Relaxed structures from a DFT study of Y on Al's site in a stack of amorphous Al2O3 between Mo(110) electrodes with 6.2 more O per nm²

They can include metastable forms and reference structures, such as a clean host or a free molecule. Learned potentials proposed many of the starting structures, and made any amorphous part.

A periodic cell (Al65Mo80O113Y), relaxed in r2SCAN:
259
Lattice="10.3305 0 0 -0.961 10.8722 0 -0.2995 -0.2662 28.168" pbc="T T T"
Mo 1.659 2.42 -0.002
Mo 9.426 2.952 0.011
Mo 6.556 3.801 0.002
Mo 8.848 5.799 0.016
Mo 3.473 9.906 0.039
Mo 6.941 1.096 0.096
Mo 4.306 1.65 0.083
Mo 1.112 5.254 0.092
Mo 0.874 10.586 0.074
Mo 3.626 7.224 0.171
Mo 2.736 3.406 2.149
Mo -0.401 9.541 2.105
Mo 7.318 10.146 2.113
Mo 2.997 0.688 2.193
Mo 0.346 1.369 2.231
Mo 7.996 1.992 2.197
Mo 5.372 2.695 2.232
Mo 0.059 4.049 2.231
Mo 7.747 4.757 2.167
Mo 5.122 5.414 2.222
Mo 2.487 6.111 2.197
Mo -0.171 6.853 2.205
Mo 7.504 7.494 2.15
Mo 4.895 8.144 2.175
Mo 2.206 8.85 2.25
Mo 4.674 10.799 2.231
Mo 9.458 0.343 4.392
Mo 6.863 1.011 4.45
Mo 4.194 1.686 4.44
Mo 1.546 2.372 4.429
Mo 9.222 3.076 4.433
Mo 6.593 3.709 4.434
Mo 3.951 4.412 4.416
Mo 1.296 5.11 4.418
Mo 8.968 5.781 4.432
Mo 6.348 6.457 4.387
Mo 3.707 7.143 4.425
Mo 1.056 7.827 4.378
Mo 8.721 8.52 4.401
Mo 6.102 9.186 4.438
Mo 3.486 9.855 4.434
Mo 0.811 10.529 4.423
Mo 2.741 3.364 6.627
Mo 7.755 4.743 6.638
Mo 5.124 5.393 6.609
Mo 2.505 6.072 6.606
Mo -0.169 6.789 6.639
Mo 7.538 7.518 6.595
Mo 2.293 8.812 6.642
Mo -0.386 9.536 6.56
Mo 3.016 0.645 6.691
Mo 0.339 1.354 6.651
Mo 8.034 1.987 6.695
Mo 5.429 2.657 6.663
Mo 0.084 4.051 6.667
Mo 4.934 8.108 6.676
Mo 7.302 10.199 6.728
Mo 4.719 10.789 6.782
Mo 8.875 5.859 8.679
Mo 1.112 7.914 8.657
Mo 4.214 1.595 8.84
Mo 3.993 4.23 8.803
Mo 1.382 5.061 8.799
Mo 6.244 6.214 8.773
Mo 8.861 8.617 8.813
Mo 0.921 10.482 8.85
Mo 9.677 0.352 8.864
Mo 1.604 2.301 8.89
Mo 9.246 3.217 8.865
Mo 6.674 3.558 8.914
Mo 3.6 9.697 8.948
Mo 3.707 7.092 8.967
Mo 6.147 8.834 8.95
Mo 6.892 1.051 9.14
O -0.323 4.829 10.035
O 2.001 6.658 10.057
O 7.513 7.449 10.086
O 2.646 1.04 10.218
O 2.346 3.826 10.223
O 4.631 5.678 10.19
O 7.074 10.418 10.18
O 5.05 0.358 10.267
O -0.031 2.11 10.278
O 4.539 8.487 10.507
O 6.485 4.176 10.955
Y 0.166 6.809 11.272
Al 3.778 0.493 11.633
O 7.259 1.474 11.576
Al 2.698 3.341 11.85
Al 5.236 5.143 11.816
Al 7.423 7.291 11.876
Al 8.129 -0.032 11.976
Al -0.128 2.258 12.043
O 4.028 2.205 12.123
Al 7.265 3.106 12.102
O 9.849 0.537 12.346
O 8.682 6.2 12.293
O 5.775 6.778 12.312
O 0.425 8.667 12.267
Al 4.547 8.172 12.392
O 7.694 8.959 12.378
O 8.958 3.418 12.553
O 3.606 4.706 12.633
O 3.722 9.958 12.623
O 2.406 -0.054 12.7
O 0.825 5.521 12.848
O 2.95 7.417 12.76
Al -0.218 10.219 12.804
O 1.37 2.791 12.885
Al 2.051 9.044 12.969
O 6.029 3.862 13.339
Al 9.492 4.936 13.428
Al 2.433 5.851 13.465
Al 4.648 2.701 13.7
O 6.573 10.654 13.75
Al 7.698 9.344 14.129
Al 4.788 10.478 14.142
O 5.048 8.6 14.163
O 5.538 1.378 14.318
O -0.893 9.723 14.415
O 8.126 5.342 14.547
O 1.698 8.73 14.645
Al 1.686 3.249 14.776
O 0.029 4.083 14.843
O 3.329 2.527 14.875
Al 6.725 4.335 14.961
O 2.225 5.112 15.079
O 7.388 7.95 15.112
O 7.938 3.025 15.449
O -0.213 6.989 15.479
Al 0.121 8.762 15.575
O 3.686 10.497 15.621
O 5.825 5.855 15.675
Al 8.385 6.612 15.663
Al 5.583 7.71 15.662
Al 4.645 1.502 15.99
Al 2.812 9.065 15.975
O 5.512 3.385 16.117
Al 0.768 5.593 16.141
O 0.92 2.312 16.229
Al 9.559 3.172 16.264
O 3.867 7.723 16.371
Al 7.076 2.632 16.943
O 1.351 9.316 16.908
O 6.3 9.126 17.041
O 6.124 1.141 17.115
O 9.193 9.135 17.07
O -0.48 4.721 17.178
Al 5.532 4.963 17.252
O 8.063 6.67 17.377
O 3.436 1.391 17.481
O 1.681 6.412 17.466
O 8.735 2.133 17.612
Al 1.7 1.725 17.678
Al 7.743 8.37 17.724
O 7.083 4.241 17.816
Al 3.533 6.702 17.79
O 3.825 4.825 17.93
Al 5.65 10.512 17.919
O 5.392 6.641 18.134
Al 0.18 9.584 18.112
Al 8.641 5.24 18.512
O 4.13 9.923 18.587
O 1.117 0.356 18.66
Al 4.116 0.504 18.861
O 1.643 2.998 18.941
Al 1.095 6.822 19.098
O 7.533 0.323 19.308
Al 8.457 1.94 19.343
Al 2.935 4.17 19.266
O 2.93 7.585 19.289
O -0.554 6.343 19.512
O 7.544 8.204 19.523
O 0.292 8.53 19.488
Al 6.241 6.859 19.646
O 9.219 3.782 19.723
O 7.425 5.647 19.93
O 2.128 10.359 19.92
O 5.073 1.352 19.992
O 2.017 5.487 20.057
Al 0.411 3.074 20.207
Al 3.345 9.106 20.166
O 7.129 2.719 20.308
O 9.958 1.439 20.354
Al 9.145 7.835 20.394
Al 1.466 -0.075 20.501
O 3.768 3.513 20.669
Al 6.452 0.396 20.8
O 4.896 6.626 20.767
Al 7.709 4.284 20.955
Al 3.13 6.552 20.988
Al 5.416 2.795 21.061
O 4.741 9.637 21.146
O -0.853 9.848 21.315
O 2.591 8.106 21.69
O 1.075 3.552 21.809
Al 9.47 0.49 21.86
O 1.986 0.859 21.854
O 6.08 4.369 21.878
O 6.897 10.57 21.935
O 5.998 1.511 22.225
Al 2.864 3.797 22.229
O 9.071 7.534 22.186
O 8.845 4.709 22.291
O 3.418 5.487 22.432
Al 5.299 5.903 22.428
Al 5.864 9.177 22.441
O 8.886 2.114 22.467
O 6.271 7.472 22.659
Al -0.389 3.464 22.838
Al -0.99 9.157 23.125
Al 3.015 0.894 23.225
Al 7.346 1.917 23.232
O 3.674 2.591 23.232
Al 8.916 6.14 23.286
Al 2.21 8.549 23.347
O -0.159 0.133 23.507
O 2.847 10.18 23.659
O 0.511 8.577 23.87
O 5.343 9.199 24.148
O 7.086 3.293 24.301
O 0.034 5.784 24.272
O 5.148 5.881 24.312
O 7.928 8.98 24.318
O 0.138 3.023 24.413
O 7.604 6.134 24.437
Al 6.604 7.689 24.542
O 7.367 0.826 24.611
O 2.514 7.303 24.594
Al 0.486 1.267 24.748
O 2.212 1.31 24.766
O 2.567 4.317 24.859
Al 4.155 10.274 24.934
Al 3.491 5.86 25.026
Al 6.458 4.797 25.05
Al 3.544 2.67 25.163
Al 0.698 7.262 25.195
Al 7.556 10.507 25.224
O 4.844 1.139 25.282
Al 0.828 4.453 25.348
Al 6.303 2.141 25.495
O 5.13 3.57 25.749
O 9.919 0.433 25.999
O 1.203 5.968 26.437
O 6.599 7.729 26.431
O -0.349 8.085 26.448
O 4.163 9.447 26.478
O 4.08 5.886 26.735
O 0.381 3.469 26.844
O 7.057 4.977 26.794
O 7.338 2.299 26.925
O 2.994 2.628 26.95
O 6.793 10.393 26.892
Mo 5.909 6.353 27.945
Mo 8.406 7.913 27.864
Mo 5.705 8.919 27.957
Mo 9.404 0.242 28.067
Mo 3.856 4.235 28.118
Mo 0.72 7.514 28.147

A periodic cell (Al65Mo80O113Y), relaxed in r2SCAN:
259
Lattice="10.3305 0 0 -0.961 10.8722 0 -0.2995 -0.2662 28.168" pbc="T T T"
Mo 9.436 2.943 0.007
Mo 6.569 3.798 0.012
Mo 8.85 5.794 0.006
Mo 3.481 9.894 0.043
Mo 6.947 1.091 0.099
Mo 4.315 1.646 0.078
Mo 1.121 5.246 0.085
Mo 0.883 10.579 0.076
Mo 3.631 7.214 0.166
Mo 2.748 3.402 2.147
Mo -0.388 9.53 2.111
Mo 7.335 10.135 2.114
Mo 3.007 0.682 2.189
Mo 0.359 1.36 2.233
Mo 8.011 1.977 2.198
Mo 5.385 2.686 2.237
Mo 0.071 4.042 2.229
Mo 7.764 4.746 2.167
Mo 5.136 5.411 2.221
Mo 2.496 6.107 2.197
Mo -0.159 6.847 2.2
Mo 7.521 7.486 2.154
Mo 4.91 8.133 2.174
Mo 4.688 10.789 2.23
Mo 2.218 8.842 2.252
Mo 9.483 0.327 4.4
Mo 6.887 0.998 4.449
Mo 4.213 1.68 4.431
Mo 1.561 2.37 4.429
Mo 9.238 3.071 4.43
Mo 6.611 3.703 4.428
Mo 3.963 4.411 4.41
Mo 1.304 5.108 4.421
Mo 8.985 5.776 4.435
Mo 6.369 6.446 4.383
Mo 3.725 7.14 4.423
Mo 1.071 7.817 4.389
Mo 8.743 8.513 4.411
Mo 6.125 9.176 4.446
Mo 3.504 9.846 4.425
Mo 0.827 10.521 4.428
Mo 0.357 1.354 6.647
Mo 5.434 2.661 6.643
Mo 2.754 3.361 6.624
Mo 7.772 4.734 6.637
Mo 5.132 5.383 6.597
Mo 2.527 6.069 6.604
Mo 7.568 7.513 6.619
Mo 2.328 8.813 6.639
Mo -0.369 9.526 6.598
Mo 3.037 0.638 6.683
Mo 8.059 1.987 6.685
Mo 0.1 4.06 6.669
Mo -0.164 6.8 6.66
Mo 4.968 8.092 6.676
Mo 7.356 10.162 6.739
Mo 4.752 10.799 6.77
Mo 1.16 7.927 8.641
Mo 8.848 5.865 8.677
Mo 4.227 1.616 8.816
Mo 4.015 4.219 8.82
Mo 1.415 5.072 8.792
Mo 6.243 6.165 8.755
Mo 0.978 10.509 8.825
Mo 9.681 0.36 8.874
Mo 1.609 2.309 8.879
Mo 9.253 3.24 8.861
Mo 6.704 3.531 8.932
Mo 6.219 8.87 8.941
Mo 3.644 9.672 8.931
Mo 6.871 0.973 8.997
Mo 3.752 7.096 8.978
Mo 8.977 8.712 9.07
O 7.494 7.364 10.02
O -0.303 4.854 10.053
O 2.043 6.677 10.067
O 5.075 0.354 10.224
O 2.645 1.061 10.223
O 2.351 3.821 10.229
O 4.646 5.66 10.207
O 7.046 10.528 10.197
O -0.039 2.107 10.277
O 4.631 8.503 10.53
O 6.487 4.108 10.964
Y 0.169 6.718 11.202
O 9.413 8.658 11.273
Al 3.796 0.39 11.525
O 7.121 1.466 11.805
Al 2.681 3.259 11.837
Al 5.257 5.095 11.818
Al 7.513 7.311 11.805
Al 7.999 -0.001 12.03
Al -0.165 2.205 12.049
O 3.93 2.052 12.197
Al 7.261 3.105 12.171
O 1.345 10.152 12.233
O 9.789 0.47 12.297
O 8.713 6.196 12.331
O 5.884 6.666 12.327
Al 4.871 8.163 12.392
O 7.016 8.937 12.382
Al -0.423 9.934 12.372
O 8.97 3.414 12.568
O 3.605 4.626 12.624
O 3.809 10.115 12.698
O 3.132 7.414 12.754
O 1.341 2.744 12.888
O 0.856 5.61 12.897
Al 2.426 9.025 13.067
O 5.992 3.852 13.359
Al 9.496 4.948 13.447
Al 2.502 5.837 13.46
Al 4.627 2.661 13.7
O 6.642 10.732 13.943
Al 7.569 9.265 14.103
O -0.93 9.385 14.057
O 5.042 8.636 14.228
Al 4.85 10.551 14.239
O 5.56 1.428 14.423
O 8.103 5.319 14.557
O 1.693 8.665 14.569
Al 1.676 3.244 14.777
O 3.308 2.505 14.888
O 0.032 4.097 14.853
Al 6.689 4.33 14.979
O 2.245 5.097 15.076
O 7.355 7.911 15.151
Al 0.068 8.719 15.445
O 7.913 3.028 15.468
O -0.228 6.952 15.464
O 3.625 10.508 15.624
O 5.792 5.847 15.694
Al 8.37 6.577 15.678
Al 5.555 7.704 15.722
Al 4.62 1.54 16.032
Al 2.776 9.058 15.972
Al 0.767 5.574 16.132
O 0.898 2.311 16.226
O 5.484 3.391 16.171
Al 9.536 3.173 16.273
O 3.822 7.722 16.383
O 1.263 9.334 16.786
O 9.127 9.176 16.934
Al 7.057 2.633 16.965
O 6.255 9.121 17.048
O 6.098 1.141 17.148
O -0.49 4.72 17.186
Al 5.518 4.96 17.277
O 8.073 6.676 17.392
O 3.416 1.408 17.505
O 1.661 6.41 17.459
O 8.718 2.131 17.623
Al 1.678 1.736 17.678
Al 7.725 8.377 17.687
O 7.08 4.251 17.831
Al 3.508 6.695 17.801
Al 5.631 10.512 17.939
O 3.81 4.832 17.953
Al 0.108 9.6 18.009
O 5.378 6.658 18.126
Al 8.636 5.246 18.532
O 1.084 0.349 18.617
O 4.107 9.924 18.594
Al 4.101 0.51 18.875
O 1.624 2.997 18.948
Al 1.069 6.83 19.087
O 7.517 0.324 19.321
Al 2.915 4.169 19.282
O 2.898 7.593 19.284
Al 8.44 1.945 19.354
O 0.24 8.548 19.384
O -0.566 6.351 19.546
O 7.532 8.223 19.495
Al 6.23 6.876 19.642
O 9.205 3.777 19.734
O 7.406 5.658 19.938
O 2.101 10.354 19.905
O 5.051 1.345 20.02
O 1.997 5.492 20.054
Al 0.396 3.066 20.219
Al 3.323 9.108 20.169
O 9.952 1.422 20.343
O 7.106 2.727 20.309
Al 9.13 7.878 20.388
Al 1.433 -0.091 20.459
O 3.751 3.515 20.679
Al 6.439 0.394 20.814
O 4.876 6.635 20.756
Al 7.684 4.29 20.96
Al 3.109 6.553 20.984
Al 5.396 2.792 21.084
O 4.722 9.636 21.151
O -0.874 9.811 21.279
O 2.564 8.107 21.682
O 1.949 0.833 21.828
O 1.063 3.55 21.817
Al 9.467 0.471 21.851
O 6.059 4.373 21.887
O 6.89 10.558 21.934
O 6.004 1.509 22.237
Al 2.849 3.802 22.247
O 9.054 7.529 22.181
O 8.828 4.698 22.291
O 3.408 5.494 22.43
Al 5.284 5.911 22.422
Al 5.85 9.172 22.442
O 8.89 2.098 22.458
O 6.263 7.47 22.646
Al -0.404 3.459 22.844
Al -1.007 9.138 23.129
Al 2.984 0.879 23.198
Al 7.357 1.904 23.238
O 3.665 2.565 23.206
Al 8.907 6.134 23.278
Al 2.197 8.543 23.346
O -0.153 0.109 23.488
O 2.831 10.175 23.651
O 0.499 8.56 23.867
O 5.324 9.188 24.144
O 7.112 3.285 24.302
O 0.026 5.767 24.262
O 5.145 5.9 24.311
O 7.91 8.969 24.319
O 0.125 3.005 24.414
O 7.597 6.128 24.429
Al 6.584 7.672 24.539
O 7.364 0.812 24.614
O 2.509 7.296 24.589
Al 0.476 1.248 24.738
O 2.202 1.301 24.747
O 2.561 4.302 24.823
Al 4.139 10.266 24.932
Al 6.453 4.787 25.038
Al 3.484 5.849 25.026
Al 3.546 2.652 25.147
Al 0.694 7.243 25.19
Al 7.541 10.488 25.235
O 4.84 1.129 25.287
Al 0.826 4.436 25.34
Al 6.299 2.137 25.491
O 5.122 3.564 25.692
O 9.914 0.414 25.988
O 1.211 5.947 26.421
O 6.597 7.72 26.43
O -0.345 8.067 26.444
O 4.161 9.441 26.477
O 4.076 5.864 26.733
O 0.387 3.458 26.84
O 7.048 4.966 26.786
O 7.332 2.293 26.924
O 3.001 2.622 26.938
O 6.791 10.384 26.901
Mo 5.908 6.341 27.942
Mo 8.412 7.902 27.863
Mo 5.704 8.907 27.958
Mo 9.413 0.232 28.068
Mo 3.863 4.215 28.128
Mo 0.725 7.507 28.145
Mo 1.368 2.146 28.16
